Relaxed surfaces of TiNbAl6 (P4/mmm)

Miller indices refer to the conventional cell with roughly a = 3.8 Å, c = 8.6 Å. A slab's termination, or an adsorbate's site, needn't be the most stable one. Unless it was free, the lattice is the bulk crystal's, which may come from another functional.

A (112) slab (24 Al, 4 Nb and 4 Ti atoms), relaxed in RPBE:
32
Lattice="5.4744 0 0 0 10.2786 0 0 0 21.7443" pbc="T T F"
Al 0 3.752 7.194
Al 0 8.965 7.27
Al 1.414 1.154 7.385
Al 4.061 1.154 7.385
Al 1.42 6.248 7.395
Al 4.054 6.248 7.395
Nb 2.737 3.651 7.513
Ti 2.737 8.782 7.501
Ti 0 7.377 9.629
Nb 0 2.222 9.662
Al 1.368 4.77 9.7
Al 4.106 4.77 9.7
Al 1.371 9.922 9.698
Al 4.104 9.922 9.698
Al 2.737 2.193 9.759
Al 2.737 7.314 9.764
Al 0 0.797 11.985
Al 1.367 3.346 12.046
Al 4.108 3.346 12.046
Al 0 5.954 11.98
Al 1.369 8.498 12.044
Al 4.105 8.498 12.044
Nb 2.737 0.767 12.082
Ti 2.737 5.891 12.115
Ti 0 4.485 14.243
Nb 0 9.617 14.232
Al 1.317 7.02 14.35
Al 4.157 7.02 14.35
Al 1.323 1.835 14.359
Al 4.151 1.835 14.359
Al 2.737 4.302 14.474
Al 2.737 9.515 14.55

A (112) slab with N added as an adsorbate (24 Al, 1 N, 4 Nb and 4 Ti atoms), relaxed in RPBE with the first 16 atoms held:
33
Lattice="5.4744 0 0 0 10.2786 0 0 0 21.7443" pbc="T T F"
Al 0 3.752 5.944
Al 0 8.965 6.02
Al 1.414 1.154 6.135
Al 4.061 1.154 6.135
Al 1.42 6.248 6.145
Al 4.054 6.248 6.145
Nb 2.737 3.651 6.263
Ti 2.737 8.782 6.251
Nb 0 2.222 8.412
Ti 0 7.377 8.379
Al 1.371 9.922 8.448
Al 4.104 9.922 8.448
Al 2.737 2.193 8.509
Al 1.368 4.77 8.45
Al 4.106 4.77 8.45
Al 2.737 7.314 8.514
Al 0.004 0.81 10.737
Al 5.446 5.944 10.735
Nb 2.74 0.775 10.839
Al 1.378 3.313 10.756
Al 4.103 3.345 10.824
Al 1.354 8.509 10.76
Al 4.09 8.48 10.811
Ti 2.701 5.886 10.891
Nb 0.008 9.622 12.972
Al 4.187 1.761 13.076
Ti 0.193 4.45 13.06
Al 4.165 7.017 13.148
Al 1.324 7.113 13.055
Al 1.357 1.748 13.249
Al 2.97 4.361 13.343
Al 2.751 9.525 13.327
N 1.443 3.486 14.034

A (112) slab with N added as an adsorbate (24 Al, 1 N, 4 Nb and 4 Ti atoms), relaxed in RPBE with the first 16 atoms held:
33
Lattice="5.4744 0 0 0 10.2786 0 0 0 21.7443" pbc="T T F"
Al 0 3.752 5.944
Al 0 8.965 6.02
Al 1.414 1.154 6.135
Al 4.061 1.154 6.135
Al 1.42 6.248 6.145
Al 4.054 6.248 6.145
Nb 2.737 3.651 6.263
Ti 2.737 8.782 6.251
Nb 0 2.222 8.412
Ti 0 7.377 8.379
Al 1.371 9.922 8.448
Al 4.104 9.922 8.448
Al 2.737 2.193 8.509
Al 1.368 4.77 8.45
Al 4.106 4.77 8.45
Al 2.737 7.314 8.514
Al 1.366 8.508 10.736
Al 0.007 0.807 10.75
Nb 2.748 0.752 10.812
Al 1.375 3.33 10.802
Al 4.073 3.339 10.823
Al 5.463 5.948 10.751
Al 4.108 8.468 10.806
Ti 2.727 5.893 10.855
Al 1.362 7.103 12.997
Nb 0.019 9.59 12.977
Al 4.161 1.798 13.115
Ti 5.412 4.521 13.081
Al 1.372 1.82 13.159
Al 4.146 7.054 13.264
Al 2.754 9.545 13.317
Al 2.709 4.331 13.442
N 4.169 5.346 14.155
